Relaxed structures: AgNbO3/CaSnO3 on SrTiO3(001)

Each layer is strained to the substrate's lattice, and an alloy is one ordered cell. In a superlattice, the layers' middles were held while the interfaces relaxed.

A superlattice of the two layers (Ag11Ca13Nb11O72Sn13), relaxed in r2SCAN:
120
Lattice="5.524 0 0 0 5.524 0 0 0 47.6335" pbc="T T T"
Sn 2.763 2.761 0.002
Nb 5.496 5.52 0.038
O 3.846 1.004 0.2
O 4.503 3.81 0.207
O 0.342 0.085 1.962
Ag 5.493 2.624 1.973
O 2.41 2.854 2.007
Ag 2.78 5.396 1.983
O 3.941 1.175 3.725
O 4.383 3.935 3.734
Nb 2.734 2.618 3.928
Nb 0.04 5.383 3.972
O 1.148 1.61 4.192
O 1.634 4.389 4.179
Ag 2.793 0.019 5.939
O 3.045 2.713 5.924
Ag 5.483 2.766 5.934
O 5.236 5.469 5.924
O 1.154 1.606 7.698
O 1.608 4.368 7.698
Nb 0 0 7.897
Nb 2.762 2.762 7.897
O 3.916 1.156 8.097
O 4.37 3.918 8.097
O 0.277 0.057 9.871
Ag 0.002 2.713 9.871
O 2.485 2.819 9.871
Ag 2.76 5.475 9.871
O 3.916 1.156 11.646
O 4.37 3.918 11.646
Nb 0 0 11.846
Nb 2.762 2.762 11.846
O 1.154 1.606 12.045
O 1.608 4.368 12.045
Ag 2.764 0.049 13.82
O 3.039 2.705 13.82
Ag 5.522 2.811 13.82
O 5.247 5.467 13.82
O 1.158 1.597 15.561
O 1.626 4.391 15.605
Nb 2.621 2.787 15.765
Nb 5.382 5.499 15.818
O 3.921 1.162 15.999
O 4.379 3.896 16.003
Ag 2.688 0.015 17.745
O 0.294 0.087 17.767
Ag 0.015 2.684 17.753
O 2.445 2.778 17.769
O 4.41 3.882 19.423
O 3.866 1.084 19.559
Nb 2.81 2.912 19.729
Nb 5.486 0.117 19.755
O 1.211 1.522 20.045
O 1.661 4.384 20.025
O 3.176 2.678 21.639
Ca 2.726 0.306 21.737
O 5.082 5.363 21.657
Ag 0.029 2.912 21.777
O 1.167 1.626 23.273
O 1.793 4.514 23.373
Sn 2.779 2.787 23.713
Sn 0.047 5.495 23.707
O 3.899 1.118 24.037
O 4.423 3.906 24.206
O 0.563 0.203 25.706
Ca 5.473 2.491 25.711
O 2.22 2.944 25.704
Ca 2.846 5.274 25.659
O 3.865 1.104 27.247
O 4.452 3.854 27.283
Sn 0.008 0.001 27.696
Sn 2.772 2.765 27.697
O 1.101 1.662 28.129
O 1.679 4.423 28.13
Ca 2.699 0.269 29.69
O 3.323 2.565 29.693
Ca 0.068 3.033 29.684
O 4.97 5.334 29.691
O 1.089 1.664 31.256
O 1.673 4.426 31.256
Sn 0 0 31.685
Sn 2.762 2.762 31.685
O 3.851 1.098 32.114
O 4.435 3.86 32.114
O 0.557 0.194 33.679
Ca 5.46 2.492 33.679
O 2.205 2.956 33.679
Ca 2.826 5.254 33.679
O 3.851 1.098 35.243
O 4.435 3.86 35.243
Sn 0 0 35.672
Sn 2.762 2.762 35.672
O 1.089 1.664 36.101
O 1.673 4.426 36.101
Ca 2.698 0.27 37.666
O 3.319 2.568 37.666
Ca 0.064 3.032 37.666
O 4.967 5.33 37.666
O 1.087 1.664 39.232
O 1.673 4.426 39.233
Sn 5.522 0 39.659
Sn 2.761 2.761 39.659
O 3.851 1.099 40.095
O 4.432 3.861 40.097
O 0.553 0.19 41.654
Ca 5.455 2.49 41.661
O 2.204 2.952 41.655
Ca 2.824 5.251 41.656
O 3.843 1.084 43.234
O 4.433 3.85 43.241
Sn 2.75 2.752 43.647
Sn 0.003 5.517 43.646
O 1.074 1.664 44.074
O 1.673 4.424 44.078
O 3.284 2.574 45.636
Ca 2.712 0.237 45.665
Ca 0.048 3.011 45.665
O 5.028 5.362 45.665
O 1.135 1.524 47.201
O 1.566 4.344 47.187
